Relaxed point defects in PbTeO3 (C2/c)

Each is one defect in a periodic cell, named by the atoms that it adds and removes. Nearby atoms may have rearranged, and its site needn't be the most stable one. Unless it was free, the lattice is the bulk crystal's, which may come from another functional.

Pb in place of one Te atom (O72Pb25Te23, charge -1, atomic moments summing to 0.9 μB), loosely relaxed in r2SCAN:
120
Lattice="0 9.3868 0 13.3687 2.3467 -0.052 5.3447 0 -17.4135" pbc="T T T"
O 17.914 3.174 -16.674
O 17.849 7.849 -16.666
Pb 6.911 1.04 -16.61
Pb 6.866 5.748 -16.595
O 15.168 3.014 -16.219
O 15.128 7.744 -16.125
Pb 13.934 5.837 -15.984
Pb 13.965 10.489 -15.913
Te 10.368 7.893 -15.792
Te 10.352 3.166 -15.741
O 9.648 6.168 -15.73
O 9.603 1.46 -15.571
O 12.168 2.739 -15.569
O 12.186 7.496 -15.611
O 7.197 3.878 -15.258
O 16.469 5.264 -15.341
Te 16.72 3.414 -15.24
Te 16.717 8.085 -15.174
O 7.222 8.569 -15.229
O 16.468 9.943 -15.233
O 6.039 6.315 -14.161
O 6.107 1.609 -14.103
O 10.177 8.303 -13.953
O 10.198 3.662 -13.923
Te 6.079 3.45 -13.804
Te 6.054 8.152 -13.819
O 13.91 5.899 -13.704
O 13.94 10.679 -13.65
Pb 8.972 5.597 -13.316
Pb 8.949 10.212 -13.252
Pb 12.395 3.219 -12.842
Pb 12.429 7.916 -12.846
O 7.485 3.583 -12.542
O 7.43 8.201 -12.519
Te 15.226 5.836 -12.352
Te 15.367 10.53 -12.409
O 11.172 6.002 -12.243
O 15.383 8.679 -12.217
O 11.181 10.66 -12.185
O 15.182 4.01 -11.972
O 5.005 2.886 -11.07
Te 4.621 5.721 -11.092
O 4.877 7.579 -11.055
Te 4.639 1.049 -10.982
O 14.004 6.384 -11.039
O 14.286 10.862 -10.907
O 9.161 5.157 -10.628
O 9.187 9.675 -10.599
O 11.699 3.835 -10.498
O 11.782 8.508 -10.472
Te 10.981 5.556 -10.412
Te 10.967 10.19 -10.361
Pb 7.379 3.487 -10.275
Pb 7.333 8.059 -10.249
O 6.216 0.639 -10.053
O 6.219 5.403 -10.137
O 3.464 5.467 -9.641
Pb 14.5 8.15 -9.559
O 3.523 0.959 -9.469
Pb 14.533 3.335 -9.519
O 15.048 6.222 -8.168
Pb 4.113 3.568 -7.95
O 15.273 10.998 -7.837
Pb 4.364 8.346 -7.714
O 12.48 1.789 -7.581
O 12.414 6.253 -7.403
Pb 11.32 3.749 -7.213
Pb 11.246 8.109 -7.221
Te 7.49 1.543 -6.996
O 9.275 2.125 -6.932
Te 7.55 6.106 -6.863
O 13.688 8.842 -6.801
O 6.651 3.213 -6.709
O 4.532 5.508 -6.721
O 9.386 6.5 -6.719
O 6.855 7.839 -6.719
O 13.796 4.134 -6.557
Te 14.132 5.989 -6.524
Te 13.955 10.677 -6.544
O 4.973 0.623 -6.365
O 3.033 3.263 -5.892
Te 3.378 5.769 -5.271
O 3.695 7.624 -5.316
O 7.54 1.074 -5.163
Pb 3.229 1.232 -5.053
O 7.412 5.634 -5.04
O 11.293 3.49 -4.925
O 11.284 8.109 -4.933
Pb 6.06 8.736 -4.572
Pb 6.272 3.543 -4.381
Pb 9.798 10.807 -4.325
Pb 9.637 6.172 -4.079
O 4.619 5.267 -3.904
O 4.988 1.778 -3.659
Te 12.687 3.588 -3.654
Te 12.626 8.202 -3.615
O 8.535 3.279 -3.512
O 8.508 8.141 -3.475
O 12.701 5.421 -3.313
O 12.612 10.046 -3.284
Te 2.111 8.349 -2.355
O 2.409 6.491 -2.252
O 11.596 3.165 -2.188
Te 2.02 3.63 -2.218
O 11.46 7.773 -2.212
O 2.21 1.796 -1.968
O 6.504 3.97 -1.895
O 9.419 10.291 -1.881
Te 8.357 3.693 -1.671
O 8.957 5.454 -1.748
Pb 4.712 5.923 -1.686
Te 8.512 8.661 -1.664
O 3.794 8.741 -1.632
O 6.775 9.327 -1.597
Pb 4.886 1.405 -1.444
O 3.509 4.09 -1.155
Pb 11.926 10.654 -0.916
O 0.79 3.992 -0.839
Pb 11.857 5.953 -0.824
O 1.038 8.557 -0.816

Te in place of one O atom (O71Pb24Te25, charge +2), loosely relaxed in r2SCAN:
120
Lattice="0 9.3868 0 13.3687 2.3467 -0.052 5.3447 0 -17.4135" pbc="T T T"
O 17.87 7.819 -16.652
Pb 6.88 1.074 -16.596
O 17.851 3.273 -16.633
Pb 6.851 5.726 -16.596
O 15.125 3.02 -16.121
O 15.139 7.741 -16.112
Pb 13.979 10.453 -15.973
Pb 13.906 5.875 -15.925
Te 10.285 3.173 -15.727
Te 10.359 7.943 -15.748
O 12.087 2.685 -15.59
O 9.683 6.205 -15.591
O 12.194 7.584 -15.576
O 9.5 1.489 -15.449
O 7.222 8.537 -15.341
Te 16.685 3.409 -15.156
O 7.328 3.913 -15.215
Te 16.736 8.078 -15.17
O 16.468 9.934 -15.22
O 16.356 5.255 -15.117
O 6.25 1.578 -14.164
O 6.06 6.32 -14.174
O 10.221 3.701 -13.911
Te 6.085 8.174 -13.897
O 10.203 8.413 -13.922
Te 6.204 3.41 -13.792
O 13.919 10.567 -13.687
O 13.854 5.982 -13.62
Pb 8.964 5.635 -13.297
Pb 9.06 0.968 -13.194
Pb 12.468 3.317 -13.039
Pb 12.428 8.007 -12.91
O 7.434 8.254 -12.565
O 7.605 3.436 -12.528
Te 15.336 5.819 -12.456
Te 15.322 10.507 -12.432
O 15.306 3.971 -12.164
O 11.118 6.16 -12.171
O 11.367 1.37 -12.076
O 15.295 8.689 -12.01
Te 4.533 5.66 -11.162
Te 4.639 1.057 -11.069
O 4.993 2.894 -11.105
O 4.757 7.536 -11.066
O 14.173 11.045 -11.004
O 14.347 6.142 -10.88
O 11.859 3.941 -10.592
O 9.203 5.092 -10.523
O 6.255 5.424 -10.438
Te 10.995 5.584 -10.378
O 12.255 8.731 -10.401
Pb 7.425 3.476 -10.254
Pb 7.042 7.806 -10.345
Te 12.015 10.589 -10.302
O 6.159 0.572 -10.094
Pb 14.574 3.717 -9.659
O 3.496 0.97 -9.563
O 3.613 5.403 -9.55
Pb 14.606 8.004 -9.507
Te 9.352 10.12 -9.411
Pb 4.207 3.613 -7.856
O 15.179 6.057 -7.933
Pb 4.09 8.406 -7.919
O 15.161 11.089 -7.944
O 9.018 1.583 -7.612
O 12.472 6.266 -7.393
O 12.414 11.042 -7.381
Pb 11.273 8.224 -7.191
Te 7.098 1.344 -7.066
Pb 11.458 3.747 -7.148
Te 7.698 6.199 -7.038
O 6.783 3.166 -6.852
O 9.524 6.562 -6.872
O 6.967 7.915 -6.934
O 13.899 8.787 -6.766
O 4.583 0.842 -6.528
O 4.517 5.478 -6.539
Te 14.034 10.636 -6.504
O 13.708 4.129 -6.387
Te 14.06 5.983 -6.42
O 3.409 7.794 -5.54
O 3.365 3.059 -5.413
O 7.524 10.369 -5.285
O 7.499 5.77 -5.206
Te 3.414 1.224 -5.069
Te 3.385 5.969 -5.132
O 11.198 3.456 -4.924
O 11.29 8.13 -4.886
Pb 6.262 3.889 -4.479
Pb 6.316 8.387 -4.49
Pb 9.784 6.148 -4.11
Pb 9.652 10.819 -4.068
O 4.826 1.119 -3.826
O 4.742 5.941 -3.815
Te 12.56 3.539 -3.608
O 8.533 8.082 -3.487
Te 12.581 8.254 -3.522
O 8.463 3.369 -3.445
O 12.56 5.382 -3.301
O 12.482 10.09 -3.19
O 2.315 1.799 -2.383
Te 1.983 3.648 -2.319
Te 1.941 8.338 -2.272
O 11.38 3.129 -2.203
O 11.39 7.746 -2.17
O 2.167 6.488 -2.105
O 6.533 4.427 -1.867
O 6.531 8.926 -1.858
O 9.143 5.561 -1.762
O 9.087 10.242 -1.804
Te 8.347 8.521 -1.656
Pb 4.715 1.251 -1.564
Te 8.311 3.892 -1.631
Pb 4.67 5.987 -1.498
O 3.579 4.004 -1.396
O 3.535 8.726 -1.355
O 0.859 3.781 -0.811
Pb 11.839 5.903 -0.82
O 0.79 8.671 -0.821
Pb 11.818 10.727 -0.796

Te in place of one O atom (O71Pb24Te25, charge +4), loosely relaxed in r2SCAN:
120
Lattice="0 9.3868 0 13.3687 2.3467 -0.052 5.3447 0 -17.4135" pbc="T T T"
Pb 6.782 5.909 -16.887
Pb 6.891 0.975 -16.734
O 17.903 3.083 -16.653
O 17.759 8.541 -16.492
Te 10.442 3.328 -15.959
Pb 14.225 5.786 -15.993
O 9.544 6.334 -16.04
Te 10.538 7.92 -16.038
Pb 13.806 10.612 -15.994
O 15.195 3.002 -15.898
O 9.744 1.596 -15.823
O 12.224 7.192 -15.721
O 15.116 7.909 -15.735
O 12.254 2.959 -15.587
O 7.359 4.151 -15.374
O 16.632 5.293 -15.324
Te 16.858 3.44 -15.131
O 7.402 8.64 -15.123
Te 16.792 8.18 -14.945
O 16.38 9.982 -14.346
O 6.373 1.775 -14.22
O 10.164 3.845 -14.16
O 10.341 8.356 -14.187
Te 6.166 3.614 -14.043
O 6.098 6.405 -13.96
Te 6.164 8.251 -13.754
Pb 8.866 5.846 -13.738
O 13.697 10.182 -13.7
Pb 9.052 0.899 -13.62
O 14.083 5.504 -13.645
Pb 12.463 7.782 -13.149
Pb 12.176 3.589 -12.984
O 7.52 3.922 -12.726
Te 15.191 10.483 -12.626
Te 15.479 5.857 -12.43
O 7.508 8.271 -12.405
O 11.126 1.494 -12.26
O 11.082 5.906 -12.267
O 16.155 4.109 -12.102
O 15.51 8.791 -11.885
Te 4.62 1.264 -11.053
Te 4.329 5.907 -11.092
O 5.138 3.079 -11.009
O 4.841 7.709 -10.965
O 13.758 10.936 -11.045
O 14.396 5.961 -10.921
O 12.017 8.592 -10.869
Pb 7.311 3.924 -10.617
Te 11.932 10.432 -10.63
O 8.853 5.568 -10.55
O 11.188 3.864 -10.408
Te 10.776 5.662 -10.426
Pb 7.186 7.661 -10.264
O 6.123 5.59 -10.214
Te 8.204 1.371 -10.073
O 6.351 0.827 -9.815
O 3.639 1.085 -9.486
O 3.474 5.608 -9.476
Pb 14.496 7.851 -9.417
Pb 14.64 3.551 -9.277
O 15.204 6.009 -8.006
O 15.22 10.989 -7.988
Pb 4.252 8.163 -7.76
Pb 4.35 3.44 -7.725
O 12.461 6.281 -7.595
O 12.436 10.89 -7.563
Pb 11.205 8.184 -7.261
Pb 11.102 3.332 -7.213
Te 7.605 6.122 -6.936
O 13.939 8.695 -6.851
Te 7.56 1.372 -6.813
O 6.852 3.11 -6.78
O 13.785 3.98 -6.817
O 9.413 6.603 -6.849
O 6.807 7.809 -6.818
O 9.4 1.751 -6.606
O 4.544 5.43 -6.56
Te 13.971 5.829 -6.576
Te 14.019 10.545 -6.592
O 4.549 0.72 -6.531
O 3.463 2.983 -5.489
O 3.377 7.676 -5.531
Te 3.378 1.139 -5.13
O 7.503 5.668 -5.111
Te 3.379 5.831 -5.148
O 11.331 8.17 -5.001
O 7.41 10.374 -4.966
O 11.307 3.302 -4.938
Pb 6.308 3.734 -4.396
Pb 6.26 8.376 -4.38
Pb 9.75 6.132 -4.148
Pb 9.701 10.721 -4.088
O 4.671 0.995 -3.775
O 4.718 5.773 -3.83
Te 12.678 3.445 -3.662
Te 12.636 8.192 -3.631
O 8.563 3.335 -3.455
O 12.668 5.302 -3.358
O 8.518 8.021 -3.422
O 12.618 10.01 -3.181
Te 2.025 3.582 -2.25
O 11.434 7.658 -2.298
O 11.586 3.144 -2.169
Te 2.006 8.277 -2.24
O 2.228 6.424 -2.103
O 2.182 1.727 -2.025
O 6.634 4.28 -1.763
O 9.26 5.47 -1.766
O 6.523 8.809 -1.717
Te 8.432 3.789 -1.632
Te 8.357 8.433 -1.578
O 9.042 10.169 -1.639
Pb 4.747 1.179 -1.502
Pb 4.768 5.897 -1.529
O 3.594 3.957 -1.288
O 3.544 8.663 -1.227
Pb 11.829 5.687 -1.085
O 0.81 3.971 -0.853
Pb 11.807 10.585 -0.852
O 0.832 8.505 -0.776

Te in place of one O atom (O71Pb24Te25, charge +6), loosely relaxed in r2SCAN:
120
Lattice="0 9.3868 0 13.3687 2.3467 -0.052 5.3447 0 -17.4135" pbc="T T T"
Pb 6.745 5.854 -16.767
Pb 6.868 1.047 -16.677
O 17.882 3.138 -16.624
O 17.682 8.389 -16.52
Pb 14.156 5.718 -15.981
Te 10.473 7.847 -15.98
Pb 13.793 10.598 -15.979
O 15.176 2.991 -15.898
Te 10.421 3.27 -15.919
O 9.455 6.275 -15.939
O 9.743 1.531 -15.727
O 12.145 7.084 -15.667
O 15.047 7.824 -15.689
O 12.249 2.949 -15.594
O 7.292 4.008 -15.334
O 16.58 5.257 -15.164
O 7.414 8.684 -15.17
Te 16.828 3.397 -15.084
Te 16.737 8.105 -14.943
O 16.326 9.919 -14.376
O 6.187 1.688 -14.198
O 10.18 3.797 -14.127
O 6.168 6.36 -14.143
O 10.303 8.316 -14.133
Te 6.117 3.528 -13.966
Te 6.194 8.194 -13.825
O 13.645 10.146 -13.691
O 14.013 5.477 -13.628
Pb 8.889 5.741 -13.647
Pb 9.08 10.246 -13.558
Pb 12.431 7.73 -13.117
Pb 12.22 3.554 -12.981
O 7.551 3.681 -12.684
Te 15.154 10.398 -12.632
Te 15.436 5.84 -12.466
O 7.566 8.137 -12.505
O 11.081 1.519 -12.206
O 11.085 5.769 -12.184
O 16.046 4.063 -12.076
O 15.435 8.693 -11.908
Te 4.469 1.143 -11.149
Te 4.341 5.757 -11.106
O 4.889 7.546 -11.054
O 5.128 2.906 -11.043
O 13.742 10.918 -11.031
O 14.395 5.968 -10.926
O 12.018 8.586 -10.858
Pb 7.314 3.7 -10.587
Te 11.912 10.425 -10.601
O 8.905 5.25 -10.436
Pb 7.201 7.482 -10.421
O 6.119 5.399 -10.265
Te 10.805 5.593 -10.329
O 11.516 3.893 -10.158
O 6.336 9.878 -10.149
Te 8.045 1.12 -9.613
O 3.582 0.984 -9.523
O 3.476 5.554 -9.484
Pb 14.477 7.854 -9.472
Pb 14.533 3.594 -9.371
O 15.228 5.986 -7.992
O 15.228 11.068 -7.993
Pb 4.141 8.344 -7.865
Pb 4.291 3.502 -7.762
O 12.508 6.396 -7.68
O 12.498 10.932 -7.509
Pb 11.366 8.427 -7.285
Pb 11.279 3.433 -7.184
O 9.477 6.796 -7.163
Te 7.66 6.675 -7.058
O 7.174 8.655 -7.094
O 6.875 2.81 -6.969
O 13.637 4.035 -6.859
O 9.52 1.312 -6.781
O 13.977 8.763 -6.795
Te 7.682 1.175 -6.696
O 4.535 0.813 -6.56
O 4.598 5.478 -6.56
Te 13.943 5.88 -6.606
Te 14.096 10.611 -6.543
O 3.338 7.74 -5.585
O 3.566 3.092 -5.434
O 7.495 6.185 -5.278
Te 3.376 5.898 -5.2
Te 3.445 1.25 -5.098
O 11.378 8.181 -5.012
O 11.367 3.279 -4.903
O 7.477 10.364 -4.88
Pb 6.302 4.032 -4.512
Pb 9.835 6.232 -4.073
Pb 6.222 8.467 -4.082
Pb 9.834 10.777 -3.954
O 4.776 1.122 -3.771
O 4.698 5.856 -3.844
Te 12.68 3.462 -3.574
Te 12.624 8.219 -3.59
O 8.625 3.425 -3.538
O 8.58 8.078 -3.359
O 12.606 5.319 -3.291
O 12.526 10.028 -3.129
Te 1.983 3.625 -2.267
O 11.353 7.616 -2.34
Te 1.979 8.283 -2.234
O 2.23 1.763 -2.117
O 11.523 3.123 -2.137
O 6.595 4.445 -2.093
O 2.223 6.429 -2.069
O 9.243 5.536 -1.79
O 6.603 8.951 -1.768
Te 8.352 3.883 -1.74
O 9.162 10.233 -1.625
Pb 4.625 1.311 -1.482
Pb 4.666 5.948 -1.516
Te 8.426 8.515 -1.53
O 3.589 8.682 -1.352
O 3.571 3.974 -1.325
Pb 11.817 5.736 -0.997
O 0.794 3.919 -0.831
O 0.859 8.547 -0.74
Pb 11.83 10.635 -0.746

Te in place of one O atom (O71Pb24Te25, charge -2), loosely relaxed in r2SCAN:
120
Lattice="0 9.3868 0 13.3687 2.3467 -0.052 5.3447 0 -17.4135" pbc="T T T"
O 17.669 7.745 -17.058
O 15.164 2.719 -16.831
O 17.84 2.948 -16.808
Pb 6.657 5.875 -16.754
Pb 6.86 0.602 -16.594
O 15.054 7.752 -16.436
Pb 13.843 5.974 -16.036
Pb 13.9 10.247 -16.04
O 16.143 5.132 -15.901
Te 10.352 3.241 -15.75
O 12.317 7.99 -15.682
Te 10.45 8.097 -15.726
O 9.516 1.573 -15.611
O 12.137 2.705 -15.639
Te 16.447 3.306 -15.561
O 10.118 6.263 -15.578
O 16.28 9.907 -15.542
Te 16.726 8.082 -15.436
O 7.381 8.15 -15.126
O 7.536 4.595 -14.911
O 5.303 6.378 -14.922
Te 5.732 1.674 -13.908
O 10.312 3.751 -13.922
O 10.313 8.495 -13.883
O 14.104 6.081 -13.721
O 14.068 10.659 -13.686
Te 6.299 7.776 -13.565
Te 6.326 4.429 -13.472
Pb 9.286 5.827 -13.372
Pb 9.007 1.05 -13.143
Pb 12.545 3.286 -12.984
Pb 12.549 8.119 -12.811
Te 15.399 5.914 -12.36
Te 15.469 10.589 -12.418
O 7.721 3.869 -12.274
O 7.683 8.627 -12.324
O 11.403 1.368 -12.208
O 11.402 6.106 -12.195
O 15.285 4.088 -11.973
O 15.506 8.759 -12.048
O 14.229 6.431 -10.983
O 14.366 10.977 -10.945
Te 4.788 5.928 -10.759
Te 4.775 1.221 -10.731
O 11.91 3.864 -10.593
O 4.947 3.078 -10.545
O 4.965 7.774 -10.528
O 11.86 8.636 -10.473
Te 11.329 5.632 -10.364
O 9.403 10.143 -10.404
Te 11.258 10.414 -10.361
O 9.483 5.358 -10.265
Pb 7.713 3.718 -10.063
Pb 7.682 8.405 -10.136
O 6.364 0.853 -9.791
O 6.357 5.537 -9.8
Pb 14.608 3.434 -9.549
Pb 14.601 8.196 -9.51
O 3.583 5.598 -9.335
O 3.594 0.959 -9.24
O 15.138 6.192 -7.999
O 15.168 10.854 -7.976
Pb 4.201 3.604 -7.893
Pb 4.22 8.295 -7.892
O 12.427 10.961 -7.472
O 12.397 6.252 -7.402
Pb 11.25 3.497 -7.264
Pb 11.227 8.184 -7.306
Te 7.634 1.454 -7.02
Te 7.642 6.155 -7.028
O 6.881 3.161 -6.946
O 6.874 7.855 -6.94
O 9.443 1.904 -6.79
O 9.443 6.616 -6.787
O 13.773 8.735 -6.662
O 13.786 4.045 -6.641
O 4.531 5.459 -6.453
Te 14.016 5.901 -6.508
Te 14.007 10.589 -6.516
O 4.605 0.695 -6.409
O 3.339 2.972 -5.417
O 3.276 7.689 -5.348
O 7.447 5.697 -5.204
O 7.447 10.39 -5.191
Te 3.357 1.138 -5.083
Te 3.335 5.846 -5.057
O 11.206 8.11 -5.063
O 11.236 3.321 -5.027
Pb 6.205 3.794 -4.555
Pb 6.187 8.45 -4.576
Pb 9.709 6.125 -4.166
Pb 9.664 10.794 -4.164
O 4.714 5.775 -3.764
O 4.673 1.062 -3.73
Te 12.6 3.421 -3.719
Te 12.56 8.141 -3.742
O 8.435 8.016 -3.566
O 8.454 3.344 -3.53
O 12.658 5.267 -3.503
O 12.624 9.975 -3.437
O 2.164 6.313 -2.398
O 11.325 7.676 -2.417
O 11.412 3.04 -2.324
Te 1.861 8.16 -2.323
Te 1.91 3.443 -2.246
O 2.171 1.582 -2.141
O 6.437 4.274 -1.964
O 6.399 8.804 -1.92
O 9.004 5.474 -1.762
O 8.925 10.135 -1.766
Te 8.229 3.777 -1.695
Te 8.219 8.405 -1.723
Pb 4.587 1.087 -1.465
Pb 4.63 5.811 -1.484
O 3.537 3.821 -1.378
O 3.441 8.5 -1.345
Pb 11.737 5.837 -0.909
O 0.799 3.654 -0.757
O 0.747 8.211 -0.795
Pb 11.598 10.581 -0.844

Te in place of one O atom (O71Pb24Te25, charge +3, atomic moments summing to 0.7 μB), loosely relaxed in r2SCAN:
120
Lattice="0 9.3868 0 13.3687 2.3467 -0.052 5.3447 0 -17.4135" pbc="T T T"
Pb 6.88 1.048 -16.601
O 17.849 3.275 -16.63
Pb 6.845 5.756 -16.613
O 17.857 7.921 -16.649
O 15.125 2.997 -16.101
O 15.147 7.767 -16.072
Pb 13.952 10.446 -15.988
Pb 13.937 5.887 -15.936
Te 10.375 7.948 -15.759
Te 10.264 3.146 -15.746
O 12.064 2.645 -15.617
O 9.694 6.214 -15.628
O 12.209 7.581 -15.533
O 9.471 1.472 -15.425
O 7.213 8.503 -15.357
O 7.323 3.913 -15.258
Te 16.69 3.395 -15.148
O 16.346 5.239 -15.096
Te 16.753 8.057 -15.129
O 16.445 9.91 -15
O 6.309 1.565 -14.167
O 6.096 6.296 -14.136
O 10.23 3.711 -13.943
Te 6.103 8.153 -13.887
O 10.204 8.413 -13.931
Te 6.211 3.404 -13.833
O 13.893 10.549 -13.707
O 13.883 5.983 -13.618
Pb 8.972 5.641 -13.328
Pb 9.076 0.946 -13.188
Pb 12.48 3.362 -13.111
Pb 12.443 7.984 -12.952
O 7.598 3.49 -12.556
O 7.476 8.263 -12.578
Te 15.382 5.796 -12.48
Te 15.336 10.466 -12.509
O 15.334 3.95 -12.167
O 11.157 6.133 -12.21
O 11.395 1.448 -12.078
O 15.319 8.658 -12.06
Te 4.713 1.032 -11.05
Te 4.584 5.64 -11.126
O 4.857 7.508 -11.072
O 5.042 2.877 -11.04
O 14.163 10.995 -11.039
O 14.421 6.119 -10.879
O 11.946 3.955 -10.612
O 9.253 5.046 -10.574
Te 11.031 5.572 -10.415
Pb 7.119 7.791 -10.36
O 12.155 8.794 -10.375
Te 12.166 10.666 -10.369
Pb 7.447 3.452 -10.291
O 6.273 5.372 -10.324
O 6.261 0.557 -10.103
Pb 14.643 3.75 -9.683
O 3.563 0.909 -9.556
O 3.608 5.462 -9.536
Pb 14.612 7.99 -9.538
Te 9.45 10.069 -9.172
O 15.136 6.082 -7.959
O 15.14 11.012 -7.959
Pb 4.199 3.642 -7.854
Pb 4.071 8.318 -7.884
O 8.909 1.669 -7.58
O 12.386 11.073 -7.377
O 12.442 6.263 -7.327
Pb 11.308 8.204 -7.171
Pb 11.435 3.781 -7.136
Te 6.933 1.305 -7.025
Te 7.69 6.196 -7.023
O 6.63 3.132 -6.861
O 9.517 6.562 -6.888
O 6.951 7.907 -6.902
O 13.774 8.783 -6.75
O 4.462 5.511 -6.551
O 4.612 0.803 -6.498
Te 13.997 10.638 -6.511
O 13.714 4.128 -6.412
Te 14.074 5.977 -6.408
O 3.323 3.045 -5.466
O 3.364 7.794 -5.51
O 7.432 10.376 -5.259
O 7.502 5.75 -5.194
Te 3.411 1.225 -5.054
Te 3.359 5.967 -5.107
O 11.188 3.49 -4.911
O 11.236 8.188 -4.913
Pb 6.246 3.889 -4.439
Pb 6.29 8.373 -4.444
Pb 9.761 6.137 -4.096
Pb 9.615 10.837 -4.115
O 4.818 1.173 -3.813
O 4.737 5.93 -3.816
Te 12.559 3.556 -3.603
Te 12.546 8.289 -3.554
O 8.508 8.077 -3.491
O 8.461 3.388 -3.446
O 12.573 5.401 -3.294
O 12.429 10.118 -3.198
O 2.296 1.815 -2.431
Te 1.967 3.666 -2.337
Te 1.931 8.341 -2.287
O 11.396 3.166 -2.18
O 11.363 7.749 -2.21
O 2.171 6.49 -2.146
O 6.53 4.424 -1.863
O 6.539 8.97 -1.852
O 9.106 10.262 -1.853
O 9.139 5.564 -1.756
Te 8.353 8.55 -1.666
Pb 4.691 1.273 -1.554
Te 8.31 3.892 -1.626
Pb 4.656 5.982 -1.491
O 3.572 4 -1.416
O 3.527 8.733 -1.376
O 0.852 3.802 -0.823
Pb 11.845 5.919 -0.846
O 0.779 8.648 -0.832
Pb 11.803 10.738 -0.812

Te in place of one O atom (O71Pb24Te25, charge +1, atomic moments summing to 0.7 μB), loosely relaxed in r2SCAN:
120
Lattice="0 9.3868 0 13.3687 2.3467 -0.052 5.3447 0 -17.4135" pbc="T T T"
O 17.877 7.793 -16.67
Pb 6.883 1.064 -16.59
O 17.861 3.27 -16.649
Pb 6.853 5.708 -16.602
O 15.137 3.026 -16.144
O 15.145 7.739 -16.133
Pb 14.001 10.45 -15.985
Pb 13.919 5.871 -15.947
Te 10.349 7.918 -15.757
Te 10.294 3.141 -15.715
O 12.097 2.651 -15.592
O 9.683 6.176 -15.611
O 12.189 7.569 -15.629
O 9.51 1.461 -15.415
O 7.215 8.526 -15.339
O 16.5 9.929 -15.271
Te 16.697 3.411 -15.172
O 7.333 3.889 -15.219
O 16.377 5.258 -15.152
Te 16.746 8.072 -15.192
O 6.204 1.571 -14.178
O 6.035 6.311 -14.189
O 10.256 3.703 -13.911
Te 6.075 8.161 -13.898
O 10.206 8.352 -13.92
Te 6.213 3.399 -13.786
O 13.972 10.573 -13.705
O 13.877 5.97 -13.642
Pb 8.987 5.617 -13.292
Pb 9.098 0.904 -13.147
Pb 12.516 3.291 -13.048
Pb 12.465 7.979 -12.92
O 7.427 8.229 -12.57
O 7.627 3.375 -12.535
Te 15.348 5.816 -12.46
Te 15.367 10.506 -12.436
O 15.324 3.969 -12.182
O 11.137 6.139 -12.186
O 11.436 10.696 -12.173
O 15.334 8.68 -12.037
Te 4.528 5.675 -11.192
Te 4.629 1.071 -11.086
O 4.983 2.909 -11.148
O 4.741 7.555 -11.072
O 14.23 11.03 -11.012
O 14.341 6.148 -10.901
O 11.865 3.895 -10.629
O 6.295 5.466 -10.567
O 9.225 5.061 -10.545
O 12.317 8.657 -10.459
Te 11.019 5.546 -10.396
Te 11.967 10.497 -10.361
Pb 7.39 3.489 -10.264
Pb 7.034 7.828 -10.343
O 6.175 0.608 -10.141
O 3.505 0.998 -9.566
Pb 14.561 3.655 -9.647
O 3.661 5.372 -9.564
Pb 14.644 7.982 -9.494
Te 9.323 10.098 -9.534
O 15.145 11.081 -7.966
O 15.173 6.022 -7.932
Pb 4.106 8.45 -7.888
Pb 4.215 3.529 -7.793
O 12.45 6.278 -7.458
O 12.382 11.016 -7.397
Pb 11.277 3.614 -7.157
Pb 11.249 8.229 -7.218
O 9.292 1.843 -6.999
Te 7.641 6.236 -7
Te 7.431 1.507 -6.949
O 9.471 6.594 -6.85
O 6.931 7.959 -6.864
O 6.817 3.271 -6.798
O 13.882 8.801 -6.755
O 4.435 0.897 -6.552
O 4.51 5.449 -6.516
Te 14.014 10.652 -6.522
O 13.673 4.104 -6.398
Te 14 5.952 -6.448
O 3.411 7.793 -5.548
O 3.32 3.079 -5.365
O 7.475 5.78 -5.171
O 7.428 1.094 -5.107
Te 3.321 1.234 -5.062
Te 3.364 5.965 -5.132
O 11.172 3.463 -4.908
O 11.265 8.165 -4.91
Pb 6.245 3.882 -4.466
Pb 6.261 8.464 -4.482
Pb 9.735 6.165 -4.113
Pb 9.645 10.841 -4.109
O 4.735 1.096 -3.821
O 4.704 5.935 -3.798
Te 12.583 3.556 -3.647
Te 12.576 8.258 -3.561
O 8.5 8.096 -3.481
O 8.473 3.417 -3.45
O 12.603 5.399 -3.343
O 12.518 10.092 -3.202
O 2.263 1.801 -2.354
Te 1.966 3.655 -2.321
Te 1.94 8.33 -2.258
O 11.454 3.181 -2.19
O 11.4 7.754 -2.193
O 2.164 6.481 -2.081
O 6.526 4.395 -1.812
O 6.51 8.977 -1.85
O 9.074 10.259 -1.786
O 9.122 5.576 -1.742
Te 8.322 8.548 -1.653
Pb 4.689 1.264 -1.562
Te 8.317 3.89 -1.625
Pb 4.667 5.97 -1.493
O 3.562 3.997 -1.385
O 3.524 8.729 -1.329
O 0.844 3.802 -0.814
Pb 11.833 5.898 -0.847
O 0.789 8.656 -0.81
Pb 11.814 10.734 -0.832
